Relaxed structures: P-3m1 HfS2(0001) on R-3 BaSnF6(11-20)

8 cells of HfS2(0001) on 3 of BaSnF6(11-20), with [11-20] along [0001]; the film is strained by +0.8% and +0.8% in the plane and −0.3% along its normal. The learned potential PET-MAD placed the film on the substrate, for up to three pairs of terminations. DFT then relaxed up to 6 Å on each side of the interface, with the rest of the substrate held and the rest of the film rigid, and the same atoms of each slab alone.

The strained slab of P-3m1 HfS2(0001) alone (32 Hf and 64 S atoms), relaxed in r2SCAN+rVV10:
96
Lattice="3.6585 6.3382 0 -10.9806 6.3382 0 0 0 33.6" pbc="T T F"
S -4.762 2.953 6.598
S -1.102 2.954 6.599
S -10.253 6.122 6.598
S -6.593 6.121 6.598
S -2.934 6.121 6.599
S 0.726 6.122 6.599
S -8.423 9.291 6.599
S -4.764 9.29 6.598
Hf -2.931 1.891 8.021
Hf 0.728 1.895 8.018
Hf -8.423 5.064 8.02
Hf -4.764 5.063 8.022
Hf -1.106 5.063 8.023
Hf 2.555 5.063 8.021
Hf -6.592 8.232 8.023
Hf -2.933 8.233 8.017
S -1.102 0.843 9.441
S -6.592 4.012 9.44
S -2.935 4.01 9.442
S 0.728 4.011 9.441
S -8.423 7.18 9.441
S -4.763 7.181 9.441
S -1.103 7.181 9.44
S -6.594 10.351 9.439
S -4.76 2.963 12.438
S -1.1 2.963 12.438
S -10.25 6.133 12.438
S -6.59 6.133 12.438
S -2.93 6.133 12.438
S 0.729 6.133 12.438
S -8.421 9.302 12.438
S -4.761 9.302 12.438
Hf -2.93 1.907 13.861
Hf 0.73 1.907 13.861
Hf -8.42 5.076 13.861
Hf -4.76 5.076 13.861
Hf -1.1 5.076 13.861
Hf 2.56 5.076 13.861
Hf -6.591 8.245 13.861
Hf -2.931 8.245 13.861
S -1.1 0.851 15.283
S -6.59 4.02 15.283
S -2.93 4.02 15.283
S 0.73 4.02 15.283
S -8.421 7.189 15.283
S -4.761 7.189 15.283
S -1.101 7.189 15.283
S -6.591 10.358 15.283
S -4.76 2.963 18.304
S -1.1 2.963 18.304
S -10.25 6.133 18.304
S -6.59 6.133 18.304
S -2.93 6.133 18.304
S 0.729 6.133 18.304
S -8.421 9.302 18.304
S -4.761 9.302 18.304
Hf -2.93 1.907 19.727
Hf 0.73 1.907 19.727
Hf -8.42 5.076 19.727
Hf -4.76 5.076 19.727
Hf -1.1 5.076 19.727
Hf 2.56 5.076 19.727
Hf -6.591 8.245 19.727
Hf -2.931 8.245 19.727
S -1.1 0.851 21.149
S -6.59 4.02 21.149
S -2.93 4.02 21.149
S 0.73 4.02 21.149
S -8.421 7.189 21.149
S -4.761 7.189 21.149
S -1.101 7.189 21.149
S -6.591 10.358 21.149
S -4.764 2.957 24.16
S -1.105 2.957 24.16
S -10.255 6.126 24.16
S -6.595 6.126 24.16
S -2.935 6.126 24.16
S 0.725 6.126 24.16
S -8.426 9.295 24.16
S -4.766 9.295 24.16
Hf -2.939 1.896 25.581
Hf 0.721 1.896 25.581
Hf -8.429 5.065 25.581
Hf -4.769 5.065 25.581
Hf -1.11 5.065 25.581
Hf 2.55 5.065 25.581
Hf -6.6 8.234 25.581
Hf -2.94 8.234 25.581
S -1.106 0.846 27.002
S -6.596 4.015 27.002
S -2.937 4.015 27.002
S 0.723 4.015 27.002
S -8.427 7.184 27.002
S -4.767 7.184 27.002
S -1.107 7.184 27.002
S -6.598 10.353 27.002
